Relaxed structures from a DFT study of Al(CH3CH(CH2)CH3)(EtCp) adsorbed on Al/Co-terminated CoAl(110)

They can include metastable forms and reference structures, such as a clean host or a free molecule. Learned potentials proposed many of the starting structures, and made any amorphous part.

A slab (Al57C11Co56H18), relaxed in rev-vdW-DF2 with the first 56 atoms held:
142
Lattice="13.9062 0 0 -4.6354 11.472 0 0 0 25" pbc="T T F"
Al 0 0 6
Al 6.953 0 6
Co 4.635 0.819 6
Co 11.589 0.819 6
Al 2.318 1.639 6
Al 9.271 1.639 6
Co 0 2.458 6
Co 6.953 2.458 6
Al 4.635 3.278 6
Al 11.589 3.278 6
Co 2.318 4.097 6
Co 9.271 4.097 6
Al 0 4.917 6
Al 6.953 4.917 6
Co -2.318 5.736 6
Co 4.635 5.736 6
Al 2.318 6.555 6
Al 9.271 6.555 6
Co 0 7.375 6
Co 6.953 7.375 6
Al -2.318 8.194 6
Al 4.635 8.194 6
Co 2.318 9.014 6
Co 9.271 9.014 6
Al 0 9.833 6
Al 6.953 9.833 6
Co -2.318 10.653 6
Co 4.635 10.653 6
Al 3.477 0 8.007
Al 10.43 0 8.007
Co 1.159 0.819 8.007
Co 8.112 0.819 8.007
Al 5.794 1.639 8.007
Al 12.747 1.639 8.007
Co 3.477 2.458 8.007
Co 10.43 2.458 8.007
Al 1.159 3.278 8.007
Al 8.112 3.278 8.007
Co -1.159 4.097 8.007
Co 5.794 4.097 8.007
Al 3.477 4.917 8.007
Al 10.43 4.917 8.007
Co 1.159 5.736 8.007
Co 8.112 5.736 8.007
Al -1.159 6.555 8.007
Al 5.794 6.555 8.007
Co 3.477 7.375 8.007
Co 10.43 7.375 8.007
Al 1.159 8.194 8.007
Al 8.112 8.194 8.007
Co -1.159 9.014 8.007
Co 5.794 9.014 8.007
Al -3.477 9.833 8.007
Al 3.477 9.833 8.007
Co 1.159 10.653 8.007
Co 8.112 10.653 8.007
Al 0.006 0.006 9.994
Al 6.949 0 10.016
Co 4.633 0.82 9.993
Co 11.59 0.82 9.979
Al 2.317 1.638 10.022
Al 9.267 1.64 10
Co 0.007 2.454 9.993
Co 6.944 2.46 9.984
Al 4.63 3.277 10.009
Al 11.595 3.269 10.002
Co 2.32 4.099 9.997
Co 9.258 4.113 10.004
Al 0.006 4.913 10.007
Al 6.952 4.917 10.034
Co 4.639 5.736 9.996
Co -2.323 5.75 10.006
Al 2.322 6.557 10.024
Co 0.004 7.377 9.99
Co 6.967 7.364 10.023
Al -2.318 8.191 10.042
Al 4.629 8.194 9.998
Co 2.319 9.013 9.999
Co 9.277 8.997 10.018
Al 0.004 9.834 10.012
Al 6.944 9.84 10.011
Co -2.315 10.647 9.995
Co 4.625 10.654 9.986
Al 9.278 6.554 10.056
Co 1.135 0.805 11.941
Co 8.109 0.827 11.932
Co 3.481 2.468 11.941
Co 10.426 2.452 11.915
Co -1.144 4.084 11.921
Co 5.766 4.078 11.936
Co 1.156 5.724 11.939
Co 3.505 7.399 11.945
Co -1.131 9.03 11.94
Co 5.767 9.032 11.94
Co 1.156 10.649 11.941
Co 8.105 10.682 11.928
Al 10.466 4.872 12.048
Al 3.47 0.014 12.123
Al 10.415 0.019 12.074
Al 5.792 1.627 12.132
Al 12.732 1.637 12.147
Al 1.16 3.263 12.135
Al 8.104 3.254 12.072
Al 3.471 4.931 12.129
Co 8.126 5.729 12.07
Al -1.133 6.549 12.076
Al 5.799 6.578 12.107
Co 10.429 7.359 12.104
Al 1.179 8.188 12.131
Al 8.108 8.204 12.084
Al -3.502 9.839 12.091
Al 3.478 9.853 12.161
C 9.023 5.548 13.937
Al 7.102 9.672 13.904
C 7.875 6.427 14.002
C 10.251 6.404 13.957
C 9.854 7.792 14.089
C 8.344 7.842 14.275
H 9.03 4.573 14.435
H 11.157 6.036 14.452
H 6.963 6.085 14.501
H -2.145 8.623 14.637
H -3.467 9.792 14.706
H 11.227 1.01 14.945
C -3.204 8.738 14.927
H 13.606 0.277 15.148
H 8.095 8.117 15.319
H 5.47 10.296 15.716
C 6.566 10.438 15.659
C 11.542 0.455 15.854
C 13.049 0.657 16.021
H -0.602 1.722 16.137
C -3.356 8.504 16.436
H 6.991 9.853 16.498
H 10.789 7.463 16.7
H 9.53 8.719 16.788
H 13.412 0.123 16.916
H 9.689 0.961 16.894
C 10.776 1.06 17.035
H -2.672 9.163 16.991
H 11.011 2.129 17.157
H 11.043 0.546 17.973

A slab (Al57C11Co56H18), relaxed in rev-vdW-DF2 with the first 56 atoms held:
142
Lattice="13.9062 0 0 -4.6354 11.472 0 0 0 25" pbc="T T F"
Al 0 0 6
Al 6.953 0 6
Co 4.635 0.819 6
Co 11.589 0.819 6
Al 2.318 1.639 6
Al 9.271 1.639 6
Co 0 2.458 6
Co 6.953 2.458 6
Al 4.635 3.278 6
Al 11.589 3.278 6
Co 2.318 4.097 6
Co 9.271 4.097 6
Al 0 4.917 6
Al 6.953 4.917 6
Co -2.318 5.736 6
Co 4.635 5.736 6
Al 2.318 6.555 6
Al 9.271 6.555 6
Co 0 7.375 6
Co 6.953 7.375 6
Al -2.318 8.194 6
Al 4.635 8.194 6
Co 2.318 9.014 6
Co 9.271 9.014 6
Al 0 9.833 6
Al 6.953 9.833 6
Co -2.318 10.653 6
Co 4.635 10.653 6
Al 3.477 0 8.007
Al 10.43 0 8.007
Co 1.159 0.819 8.007
Co 8.112 0.819 8.007
Al 5.794 1.639 8.007
Al 12.747 1.639 8.007
Co 3.477 2.458 8.007
Co 10.43 2.458 8.007
Al 1.159 3.278 8.007
Al 8.112 3.278 8.007
Co -1.159 4.097 8.007
Co 5.794 4.097 8.007
Al 3.477 4.917 8.007
Al 10.43 4.917 8.007
Co 1.159 5.736 8.007
Co 8.112 5.736 8.007
Al -1.159 6.555 8.007
Al 5.794 6.555 8.007
Co 3.477 7.375 8.007
Co 10.43 7.375 8.007
Al 1.159 8.194 8.007
Al 8.112 8.194 8.007
Co -1.159 9.014 8.007
Co 5.794 9.014 8.007
Al -3.477 9.833 8.007
Al 3.477 9.833 8.007
Co 1.159 10.653 8.007
Co 8.112 10.653 8.007
Al 0.005 0.006 9.995
Al 6.949 -0.001 10.015
Co 4.633 0.82 9.993
Co 11.59 0.82 9.979
Al 2.317 1.638 10.022
Al 9.267 1.64 10
Co 0.006 2.454 9.993
Co 6.944 2.46 9.984
Al 4.63 3.277 10.009
Al 11.595 3.27 10.001
Co 2.319 4.099 9.997
Co 9.258 4.113 10.004
Al 0.005 4.913 10.007
Al 6.952 4.917 10.034
Co 4.639 5.736 9.996
Co -2.323 5.751 10.006
Al 2.322 6.557 10.024
Co 0.003 7.377 9.99
Co 6.966 7.364 10.023
Al -2.319 8.191 10.042
Al 4.629 8.193 9.997
Co 2.318 9.012 9.999
Co 9.276 8.998 10.019
Al 0.004 9.834 10.012
Al 6.945 9.841 10.011
Co -2.315 10.647 9.995
Co 4.625 10.654 9.985
Al 9.278 6.554 10.056
Co 1.135 0.806 11.941
Co 8.108 0.826 11.932
Co 3.48 2.467 11.941
Co 10.427 2.452 11.915
Co -1.144 4.085 11.921
Co 5.766 4.078 11.936
Co 1.156 5.724 11.939
Co 3.504 7.399 11.945
Co -1.132 9.03 11.94
Co 5.765 9.031 11.937
Co 1.156 10.649 11.941
Co 8.103 10.682 11.931
Al 10.466 4.872 12.048
Al 3.47 0.014 12.123
Al 10.414 0.019 12.073
Al 5.791 1.627 12.132
Al 12.732 1.637 12.146
Al 1.16 3.264 12.135
Al 8.104 3.253 12.071
Al 3.471 4.931 12.129
Co 8.128 5.728 12.07
Al -1.133 6.55 12.077
Al 5.799 6.578 12.107
Co 10.427 7.36 12.105
Al 1.178 8.189 12.131
Al 8.107 8.204 12.084
Al -3.503 9.84 12.091
Al 3.478 9.853 12.161
C 9.026 5.548 13.937
Al 7.092 9.663 13.904
C 7.874 6.422 14.002
C 10.251 6.409 13.96
C 9.848 7.795 14.091
C 8.337 7.838 14.275
H 9.037 4.573 14.434
H 11.158 6.045 14.455
H 6.964 6.075 14.5
H -2.159 8.641 14.643
H -3.491 9.801 14.7
H 10.907 0.925 14.885
C -3.22 8.75 14.928
H 13.363 0.491 15.145
H 8.085 8.113 15.318
C 6.508 10.386 15.661
C 11.278 0.44 15.813
H 5.445 10.091 15.754
C 12.745 0.84 15.989
H 12.862 1.933 16.056
C -3.377 8.524 16.438
H 7.036 9.887 16.497
H 10.765 7.483 16.708
H 9.359 0.738 16.811
H 9.508 8.743 16.785
H 13.154 0.398 16.914
C 10.423 0.974 16.965
H -2.694 9.184 16.992
H 10.52 2.068 17.061
H 10.733 0.522 17.922

A slab (Al57C11Co56H18), relaxed in rev-vdW-DF2 with the first 56 atoms held:
142
Lattice="13.9062 0 0 -4.6354 11.472 0 0 0 25" pbc="T T F"
Al 0 0 6
Al 6.953 0 6
Co 4.635 0.819 6
Co 11.589 0.819 6
Al 2.318 1.639 6
Al 9.271 1.639 6
Co 0 2.458 6
Co 6.953 2.458 6
Al 4.635 3.278 6
Al 11.589 3.278 6
Co 2.318 4.097 6
Co 9.271 4.097 6
Al 0 4.917 6
Al 6.953 4.917 6
Co -2.318 5.736 6
Co 4.635 5.736 6
Al 2.318 6.555 6
Al 9.271 6.555 6
Co 0 7.375 6
Co 6.953 7.375 6
Al -2.318 8.194 6
Al 4.635 8.194 6
Co 2.318 9.014 6
Co 9.271 9.014 6
Al 0 9.833 6
Al 6.953 9.833 6
Co -2.318 10.653 6
Co 4.635 10.653 6
Al 3.477 0 8.007
Al 10.43 0 8.007
Co 1.159 0.819 8.007
Co 8.112 0.819 8.007
Al 5.794 1.639 8.007
Al 12.747 1.639 8.007
Co 3.477 2.458 8.007
Co 10.43 2.458 8.007
Al 1.159 3.278 8.007
Al 8.112 3.278 8.007
Co -1.159 4.097 8.007
Co 5.794 4.097 8.007
Al 3.477 4.917 8.007
Al 10.43 4.917 8.007
Co 1.159 5.736 8.007
Co 8.112 5.736 8.007
Al -1.159 6.555 8.007
Al 5.794 6.555 8.007
Co 3.477 7.375 8.007
Co 10.43 7.375 8.007
Al 1.159 8.194 8.007
Al 8.112 8.194 8.007
Co -1.159 9.014 8.007
Co 5.794 9.014 8.007
Al -3.477 9.833 8.007
Al 3.477 9.833 8.007
Co 1.159 10.653 8.007
Co 8.112 10.653 8.007
Al 6.949 -0.001 10.022
Co 4.632 0.82 9.997
Co 11.594 0.805 10.005
Al 2.321 1.637 10.031
Al 9.264 1.642 10.007
Co 0.014 2.44 10.006
Co 6.951 2.457 9.996
Al 4.641 3.279 10.01
Al 11.581 3.286 10
Co 2.326 4.094 9.985
Co 9.265 4.102 9.993
Al 0.004 4.915 10
Al 6.954 4.919 10.021
Co 4.637 5.736 9.993
Co 11.587 5.735 9.979
Al 2.322 6.555 10.015
Al 9.267 6.551 9.998
Co 0.009 7.373 9.985
Co 6.951 7.382 9.996
Al -2.31 8.187 10.008
Al 4.632 8.194 10.013
Co 2.318 9.016 9.997
Co 9.264 9.031 10.018
Al 0.006 9.834 10
Al 6.954 9.838 10.046
Co -2.33 10.662 10.02
Co 4.632 10.65 9.989
Al 13.899 0.001 10.058
Co 8.111 0.832 11.939
Co 3.504 2.476 11.935
Co 10.413 2.474 11.919
Co -1.158 4.101 11.913
Co 5.791 4.091 11.941
Co 1.162 5.728 11.932
Co 8.133 5.753 11.939
Co 3.477 7.379 11.941
Co 10.441 7.354 11.93
Co -1.139 8.993 11.939
Co 5.766 8.999 11.944
Co 1.137 10.634 11.944
Al 12.708 1.681 12.043
Al 10.397 0.006 12.075
Co 1.164 0.818 12.067
Al 5.799 1.628 12.13
Al 1.163 3.297 12.071
Al 8.11 3.294 12.134
Al 3.479 4.928 12.133
Al -1.147 6.536 12.073
Al 5.798 6.545 12.122
Al 1.156 8.179 12.146
Al 8.134 8.198 12.096
Al -3.476 9.826 12.081
Al 3.458 9.839 12.133
Co 8.115 10.677 12.121
Al -1.159 11.442 12.108
Al 10.444 4.923 12.153
C 12.969 0.231 13.929
C 0.318 1.045 13.932
Al -2.447 8.399 13.918
C 1.427 0.125 14.013
C 8.673 10.3 14.124
C -3.724 10.203 14.318
H 12.078 0.632 14.427
H 0.334 2.022 14.425
H 2.357 0.444 14.496
H 8.179 7.424 14.575
H -0.326 6.452 14.707
H 6.733 9.55 14.701
H 0.426 8.82 15.135
C 7.766 9.529 15.087
C 8.158 8.099 15.446
H -3.493 9.943 15.373
C -1.96 7.535 15.642
C -0.542 6.937 15.685
H -2.708 6.729 15.768
H 1.53 7.617 15.846
C 0.509 8.026 15.896
H 9.15 8.051 15.92
H 7.755 10.116 16.027
H 7.432 7.681 16.16
H -2.102 8.221 16.5
H -1.131 5.021 16.551
C -0.416 5.836 16.743
H 0.598 5.407 16.751
H 0.379 8.499 16.885
H -0.624 6.238 17.749
